Relaxed structures from a DFT study of the hcp Ru(0001) / one sheet of 2H-MoS2 / hcp Ru(0001) junction

They can include metastable forms and reference structures, such as a clean host or a free molecule. Learned potentials proposed many of the starting structures, and made any amorphous part.

The stack (Mo3Ru40S6), relaxed in r2SCAN+rVV10 under constraints:
49
Lattice="5.4449 0 0 -2.7225 4.7155 0 0 0 38" pbc="T T F"
Ru 0 1.572 6.5
Ru 2.722 1.572 6.5
Ru -1.361 3.93 6.5
Ru 1.361 3.93 6.5
Ru 0 0 8.615
Ru 2.722 0 8.615
Ru -1.361 2.358 8.615
Ru 1.361 2.358 8.615
Ru 0.001 1.577 10.72
Ru 2.717 1.579 10.734
Ru -1.362 3.927 10.734
Ru 1.368 3.936 10.734
Ru 2.723 0.001 12.843
Ru 0.024 0.015 12.865
Ru 4.083 2.332 12.865
Ru 1.34 2.373 12.866
Ru -0.001 1.577 14.9
Ru 2.645 1.585 14.916
Ru -1.333 3.86 14.914
Ru 1.41 3.994 14.915
S 1.904 1.589 17.167
S -0.961 3.219 17.167
S 1.782 4.638 17.166
Mo 0 1.577 18.684
Mo 2.723 0.004 18.759
Mo 2.724 3.149 18.835
S 4.505 0.087 20.352
S 1.762 1.506 20.353
S -0.818 3.136 20.352
Ru 4.132 0.728 22.604
Ru 1.391 0.861 22.605
Ru -0.079 3.135 22.603
Ru 2.722 3.147 22.62
Ru 2.721 0.003 24.676
Ru 4.06 2.347 24.655
Ru 1.359 2.389 24.655
Ru -2.701 4.708 24.654
Ru 1.36 0.795 26.785
Ru 4.087 0.785 26.786
Ru -0.007 3.141 26.786
Ru 2.721 3.146 26.799
Ru -0.001 0.006 28.904
Ru 2.722 0.006 28.904
Ru -1.362 2.364 28.904
Ru 1.36 2.364 28.904
Ru 1.36 0.792 31.019
Ru 4.083 0.792 31.019
Ru -0.001 3.15 31.019
Ru 2.722 3.15 31.019

The stack (Mo3Ru40S6), relaxed in r2SCAN+rVV10 under constraints:
49
Lattice="5.4449 0 0 -2.7225 4.7155 0 0 0 38" pbc="T T F"
Ru 0 1.572 6.5
Ru 2.722 1.572 6.5
Ru -1.361 3.93 6.5
Ru 1.361 3.93 6.5
Ru 0 0 8.615
Ru 2.722 0 8.615
Ru -1.361 2.358 8.615
Ru 1.361 2.358 8.615
Ru -0.005 1.58 10.735
Ru 2.724 1.577 10.721
Ru -1.354 3.936 10.735
Ru 1.361 3.927 10.735
Ru 0 0.001 12.842
Ru 2.747 0.016 12.867
Ru 1.36 2.331 12.866
Ru 4.062 2.374 12.868
Ru -0.076 1.585 14.912
Ru 2.721 1.577 14.904
Ru 1.389 3.862 14.91
Ru -1.312 3.992 14.911
S -0.842 1.575 17.17
S 1.801 3.207 17.168
S -0.935 4.68 17.168
Mo 0.007 0.009 18.77
Mo 2.731 1.584 18.768
Mo 0.009 3.154 18.765
S -0.842 1.589 20.367
S 1.788 3.2 20.367
S -0.921 4.672 20.369
Ru -0.073 1.562 22.624
Ru 2.726 1.574 22.633
Ru 1.411 3.872 22.625
Ru -1.329 4.002 22.625
Ru 1.364 0.817 24.67
Ru 4.063 0.774 24.67
Ru 0.003 3.146 24.694
Ru 2.748 3.135 24.669
Ru -0.003 1.568 26.801
Ru 2.725 1.573 26.816
Ru -1.359 3.937 26.801
Ru 1.369 3.928 26.801
Ru 1.364 0.791 28.921
Ru 4.087 0.791 28.921
Ru 0.003 3.149 28.921
Ru 2.726 3.149 28.921
Ru 0.003 1.577 31.036
Ru 2.726 1.577 31.036
Ru -1.358 3.934 31.036
Ru 1.364 3.934 31.036

The stack (Mo3Ru40S6), relaxed in r2SCAN+rVV10 under constraints:
49
Lattice="5.4449 0 0 -2.7225 4.7155 0 0 0 38" pbc="T T F"
Ru 0 1.572 6.5
Ru 2.722 1.572 6.5
Ru -1.361 3.93 6.5
Ru 1.361 3.93 6.5
Ru 0 0 8.615
Ru 2.722 0 8.615
Ru -1.361 2.358 8.615
Ru 1.361 2.358 8.615
Ru 0 1.575 10.721
Ru 2.728 1.581 10.735
Ru -1.366 3.937 10.735
Ru 1.362 3.927 10.735
Ru 2.723 0.003 12.842
Ru 5.422 0.014 12.867
Ru 1.362 2.331 12.867
Ru -1.338 2.374 12.866
Ru 0 1.575 14.904
Ru 2.799 1.586 14.912
Ru 1.331 3.862 14.911
Ru -1.409 3.992 14.912
S 3.564 1.558 17.17
S 0.923 3.187 17.167
S -1.79 4.659 17.169
Mo -0.009 1.56 18.769
Mo 2.715 3.135 18.768
Mo -0.009 4.706 18.768
S 3.564 1.558 20.367
S 0.923 3.187 20.37
S -1.79 4.659 20.368
Ru -0.002 1.574 22.633
Ru 2.797 1.585 22.625
Ru 1.33 3.861 22.626
Ru -1.41 3.991 22.625
Ru 2.721 0.002 24.695
Ru 5.42 0.013 24.67
Ru 1.361 2.33 24.671
Ru -1.339 2.373 24.671
Ru -0.001 1.575 26.816
Ru 2.727 1.58 26.802
Ru -1.367 3.936 26.802
Ru 1.361 3.926 26.802
Ru 1.36 2.357 28.922
Ru 4.082 2.357 28.922
Ru -0.002 4.715 28.922
Ru 2.721 4.715 28.922
Ru -0.002 1.571 31.037
Ru 2.721 1.571 31.037
Ru -1.363 3.929 31.037
Ru 1.36 3.929 31.037

The stack (Mo3Ru40S6), relaxed in r2SCAN+rVV10 under constraints:
49
Lattice="5.4449 0 0 -2.7225 4.7155 0 0 0 38" pbc="T T F"
Ru 0 1.572 6.5
Ru 2.722 1.572 6.5
Ru -1.361 3.93 6.5
Ru 1.361 3.93 6.5
Ru 0 0 8.615
Ru 2.722 0 8.615
Ru -1.361 2.358 8.615
Ru 1.361 2.358 8.615
Ru 0.001 1.577 10.719
Ru 2.718 1.58 10.734
Ru -1.363 3.927 10.734
Ru 1.368 3.935 10.734
Ru 2.723 0.001 12.839
Ru 0.025 0.016 12.866
Ru 4.083 2.331 12.866
Ru 1.339 2.374 12.867
Ru -0.001 1.577 14.902
Ru 2.649 1.584 14.914
Ru -1.333 3.864 14.912
Ru 1.407 3.992 14.913
S 1.908 1.555 17.162
S -0.929 3.24 17.162
S 1.753 4.657 17.162
Mo 0.004 1.58 18.677
Mo 2.724 0.008 18.832
Mo 2.727 3.149 18.755
S 4.63 0.03 20.346
S 1.753 1.645 20.347
S -0.928 3.061 20.349
Ru 2.72 0.002 22.608
Ru 1.404 2.301 22.596
Ru -1.334 2.427 22.597
Ru 2.645 4.707 22.595
Ru 2.743 1.563 24.643
Ru 1.335 3.918 24.644
Ru -1.365 3.961 24.643
Ru -0.003 1.574 24.67
Ru 2.719 0.001 26.791
Ru -1.366 2.365 26.776
Ru 1.363 2.356 26.776
Ru 2.714 4.711 26.775
Ru -0.003 1.576 28.895
Ru 2.72 1.576 28.895
Ru -1.364 3.934 28.895
Ru 1.358 3.934 28.895
Ru -0.003 0.005 31.01
Ru 2.72 0.005 31.01
Ru -1.364 2.362 31.01
Ru 1.358 2.362 31.01

One of the parted halves (Mo3Ru20S6), relaxed in r2SCAN+rVV10 with the first 8 atoms held:
29
Lattice="5.4449 0 0 -2.7225 4.7155 0 0 0 38" pbc="T T F"
Ru 0 1.572 6.5
Ru 2.722 1.572 6.5
Ru -1.361 3.93 6.5
Ru 1.361 3.93 6.5
Ru 0 0 8.615
Ru 2.722 0 8.615
Ru -1.361 2.358 8.615
Ru 1.361 2.358 8.615
Ru 0.001 1.577 10.716
Ru 2.716 1.579 10.733
Ru -1.361 3.926 10.733
Ru 1.369 3.937 10.733
Ru 2.722 0 12.842
Ru 0.027 0.016 12.868
Ru 4.082 2.327 12.866
Ru 1.337 2.375 12.868
Ru -0.002 1.577 14.894
Ru 2.64 1.585 14.92
Ru -1.333 3.854 14.918
Ru 1.415 3.996 14.92
S 1.905 1.567 17.179
S -0.936 3.217 17.176
S 1.776 4.648 17.177
Mo 0.008 1.573 18.713
Mo 2.73 0 18.803
Mo 2.731 3.143 18.8
S 4.561 0.025 20.335
S 1.794 1.573 20.336
S -0.886 3.119 20.336

One of the parted halves (Ru20), relaxed in r2SCAN+rVV10 with the first 8 atoms held:
20
Lattice="5.4449 0 0 -2.7225 4.7155 0 0 0 38" pbc="T T F"
Ru -0.003 1.576 28.895
Ru 2.72 1.576 28.895
Ru -1.364 3.934 28.895
Ru 1.358 3.934 28.895
Ru -0.003 0.005 31.01
Ru 2.72 0.005 31.01
Ru -1.364 2.362 31.01
Ru 1.358 2.362 31.01
Ru -0.002 0.003 22.608
Ru 2.721 0.005 22.608
Ru 1.362 2.36 22.608
Ru 4.081 2.359 22.608
Ru -0.002 1.576 24.644
Ru 2.721 1.577 24.643
Ru -1.363 3.934 24.644
Ru 1.36 3.934 24.644
Ru 1.359 2.357 26.777
Ru 4.081 2.357 26.777
Ru -0.002 4.715 26.777
Ru 2.72 4.715 26.777
